Relaxed surfaces of IrZn (P-6m2)

Miller indices refer to the conventional cell with roughly a = 2.8 Å, c = 4.1 Å. A slab's termination, or an adsorbate's site, needn't be the most stable one. Unless it was free, the lattice is the bulk crystal's, which may come from another functional.

A (0001) slab (3 Ir and 3 Zn atoms), relaxed in r2SCAN with the first 3 atoms held:
6
Lattice="2.7758 0 0 -1.3879 2.4039 0 0 0 24.6861" pbc="T T F"
Ir 0 0 5.948
Zn 0 1.603 7.968
Ir 0 0 10.056
Zn 0 1.603 12.127
Ir 0 0 14.186
Zn 0 1.603 16.286

A (0001) slab with N added as an adsorbate (21 Ir, 1 N and 21 Zn atoms), relaxed in r2SCAN with the first 21 atoms held:
43
Lattice="-1.3879 7.2118 0 -6.9396 2.4039 0 0 0 24.6861" pbc="T T F"
Zn -2.776 1.603 5.896
Zn -6.94 4.007 5.896
Zn -4.164 4.007 5.896
Zn -1.388 4.007 5.896
Zn -5.552 6.411 5.896
Zn -2.776 6.411 5.896
Zn -6.94 8.814 5.896
Ir 0 0 7.997
Ir -4.164 2.404 7.997
Ir -1.388 2.404 7.997
Ir -5.552 4.808 7.997
Ir -2.776 4.808 7.997
Ir -6.94 7.212 7.997
Ir -4.164 7.212 7.997
Zn -2.776 1.603 10.056
Zn -6.94 4.007 10.056
Zn -4.164 4.007 10.056
Zn -1.388 4.007 10.056
Zn -5.552 6.411 10.056
Zn -2.776 6.411 10.056
Zn -6.94 8.814 10.056
Ir -4.156 2.401 12.12
Ir -5.558 4.803 12.12
Ir -2.777 4.816 12.12
Ir -6.94 7.212 12.103
Ir -0.01 0.006 12.15
Ir -1.389 2.392 12.15
Ir -4.153 7.217 12.15
Zn -4.164 4.007 14.188
Zn -1.386 4.011 14.182
Zn -5.556 6.41 14.182
Zn -6.937 8.811 14.182
Zn -2.787 1.612 14.265
Zn -6.926 4.012 14.265
Zn -2.778 6.397 14.265
Ir -4.27 2.45 16.223
Ir -2.763 4.693 16.223
Ir -5.459 4.877 16.223
Ir -6.94 7.212 16.183
Ir -1.375 2.457 16.325
Ir -4.216 7.196 16.325
Ir -8.288 9.578 16.325
N -1.388 0.801 17.333

A (0001) slab with N added as an adsorbate (21 Ir, 1 N and 21 Zn atoms), relaxed in r2SCAN with the first 21 atoms held:
43
Lattice="-1.3879 7.2118 0 -6.9396 2.4039 0 0 0 24.6861" pbc="T T F"
Zn -2.776 1.603 5.896
Zn -6.94 4.007 5.896
Zn -4.164 4.007 5.896
Zn -1.388 4.007 5.896
Zn -5.552 6.411 5.896
Zn -2.776 6.411 5.896
Zn -6.94 8.814 5.896
Ir 0 0 7.997
Ir -4.164 2.404 7.997
Ir -1.388 2.404 7.997
Ir -5.552 4.808 7.997
Ir -2.776 4.808 7.997
Ir -6.94 7.212 7.997
Ir -4.164 7.212 7.997
Zn -2.776 1.603 10.056
Zn -6.94 4.007 10.056
Zn -4.164 4.007 10.056
Zn -1.388 4.007 10.056
Zn -5.552 6.411 10.056
Zn -2.776 6.411 10.056
Zn -6.94 8.814 10.056
Ir -4.164 2.404 12.122
Ir -1.392 2.407 12.122
Ir -5.552 4.803 12.122
Ir -2.779 4.808 12.142
Ir -6.935 7.214 12.122
Ir -4.162 7.214 12.142
Ir -8.326 9.613 12.142
Zn -2.764 1.616 14.219
Zn -6.981 3.998 14.21
Zn -4.181 4.011 14.219
Zn -1.375 4.047 14.21
Zn -5.523 6.379 14.21
Zn -2.776 6.411 14.242
Zn -6.934 8.798 14.219
Ir -4.164 2.404 16.222
Ir -1.403 2.511 16.223
Ir -5.637 4.741 16.223
Ir -6.839 7.171 16.223
Ir -6.884 2.417 16.308
Ir -2.792 4.753 16.308
Ir -4.203 7.253 16.308
N -2.776 6.411 17.316

A (0001) slab with O added as an adsorbate (21 Ir, 1 O and 21 Zn atoms), relaxed in r2SCAN with the first 21 atoms held:
43
Lattice="-1.3879 7.2118 0 -6.9396 2.4039 0 0 0 24.6861" pbc="T T F"
Zn -2.776 1.603 5.896
Zn -6.94 4.007 5.896
Zn -4.164 4.007 5.896
Zn -1.388 4.007 5.896
Zn -5.552 6.411 5.896
Zn -2.776 6.411 5.896
Zn -6.94 8.814 5.896
Ir 0 0 7.997
Ir -4.164 2.404 7.997
Ir -1.388 2.404 7.997
Ir -5.552 4.808 7.997
Ir -2.776 4.808 7.997
Ir -6.94 7.212 7.997
Ir -4.164 7.212 7.997
Zn -2.776 1.603 10.056
Zn -6.94 4.007 10.056
Zn -4.164 4.007 10.056
Zn -1.388 4.007 10.056
Zn -5.552 6.411 10.056
Zn -2.776 6.411 10.056
Zn -6.94 8.814 10.056
Ir -4.154 2.4 12.121
Ir -5.56 4.802 12.121
Ir -2.777 4.818 12.121
Ir -6.94 7.212 12.101
Ir -0.011 0.008 12.153
Ir -1.389 2.39 12.153
Ir -4.151 7.218 12.153
Zn -4.164 4.007 14.18
Zn -1.387 4.006 14.173
Zn -5.552 6.412 14.173
Zn -6.94 8.814 14.173
Zn -2.781 1.609 14.27
Zn -6.932 4.008 14.27
Zn -2.778 6.403 14.27
Ir -4.276 2.451 16.217
Ir -2.76 4.687 16.217
Ir -5.455 4.882 16.217
Ir -6.94 7.212 16.172
Ir -1.375 2.497 16.324
Ir -4.251 7.177 16.324
Ir -8.253 9.558 16.324
O -1.388 0.801 17.358

A (0001) slab with O added as an adsorbate (21 Ir, 1 O and 21 Zn atoms), relaxed in r2SCAN with the first 21 atoms held:
43
Lattice="-1.3879 7.2118 0 -6.9396 2.4039 0 0 0 24.6861" pbc="T T F"
Zn -2.776 1.603 5.896
Zn -6.94 4.007 5.896
Zn -4.164 4.007 5.896
Zn -1.388 4.007 5.896
Zn -5.552 6.411 5.896
Zn -2.776 6.411 5.896
Zn -6.94 8.814 5.896
Ir 0 0 7.997
Ir -4.164 2.404 7.997
Ir -1.388 2.404 7.997
Ir -5.552 4.808 7.997
Ir -2.776 4.808 7.997
Ir -6.94 7.212 7.997
Ir -4.164 7.212 7.997
Zn -2.776 1.603 10.056
Zn -6.94 4.007 10.056
Zn -4.164 4.007 10.056
Zn -1.388 4.007 10.056
Zn -5.552 6.411 10.056
Zn -2.776 6.411 10.056
Zn -6.94 8.814 10.056
Ir -6.935 2.406 12.121
Ir -4.162 2.404 12.145
Ir -1.388 2.402 12.145
Ir -5.552 4.808 12.119
Ir -2.78 4.811 12.121
Ir -6.94 7.207 12.121
Ir -4.165 7.213 12.145
Zn -6.944 3.993 14.21
Zn -4.15 4.009 14.21
Zn -1.43 3.998 14.206
Zn -5.561 6.421 14.21
Zn -2.762 6.451 14.206
Zn -6.912 8.782 14.206
Zn -2.776 1.603 14.263
Ir -5.552 4.808 16.197
Ir -2.796 4.921 16.218
Ir -7.028 7.138 16.218
Ir -8.219 9.576 16.218
Ir -1.303 2.437 16.322
Ir -4.235 2.461 16.322
Ir -4.177 7.122 16.322
O -2.776 1.603 17.365

A (0001) slab with O added as an adsorbate (21 Ir, 1 O and 21 Zn atoms), relaxed in r2SCAN with the first 21 atoms held:
43
Lattice="-1.3879 7.2118 0 -6.9396 2.4039 0 0 0 24.6861" pbc="T T F"
Ir 0 0 5.948
Ir -4.164 2.404 5.948
Ir -1.388 2.404 5.948
Ir -5.552 4.808 5.948
Ir -2.776 4.808 5.948
Ir -6.94 7.212 5.948
Ir -4.164 7.212 5.948
Zn -2.776 1.603 7.968
Zn -6.94 4.007 7.968
Zn -4.164 4.007 7.968
Zn -1.388 4.007 7.968
Zn -5.552 6.411 7.968
Zn -2.776 6.411 7.968
Zn -6.94 8.814 7.968
Ir 0 0 10.056
Ir -4.164 2.404 10.056
Ir -1.388 2.404 10.056
Ir -5.552 4.808 10.056
Ir -2.776 4.808 10.056
Ir -6.94 7.212 10.056
Ir -4.164 7.212 10.056
Zn -2.797 1.61 12.135
Zn -6.931 4.013 12.112
Zn -4.147 4.021 12.135
Zn -1.384 3.985 12.135
Zn -5.552 6.411 12.149
Zn -2.786 6.415 12.112
Zn -6.938 8.803 12.112
Ir 0 0 14.147
Ir -4.214 2.412 14.193
Ir -1.37 2.357 14.193
Ir -5.567 4.778 14.2
Ir -2.744 4.847 14.193
Ir -6.958 7.24 14.2
Ir -4.13 7.213 14.2
Zn -2.862 1.649 16.243
Zn -1.385 3.909 16.243
Zn -4.081 4.058 16.243
Zn -5.552 6.411 16.26
Zn -6.914 4.09 16.363
Zn -2.861 6.391 16.363
Zn -6.88 8.751 16.363
O 0 0 17.279
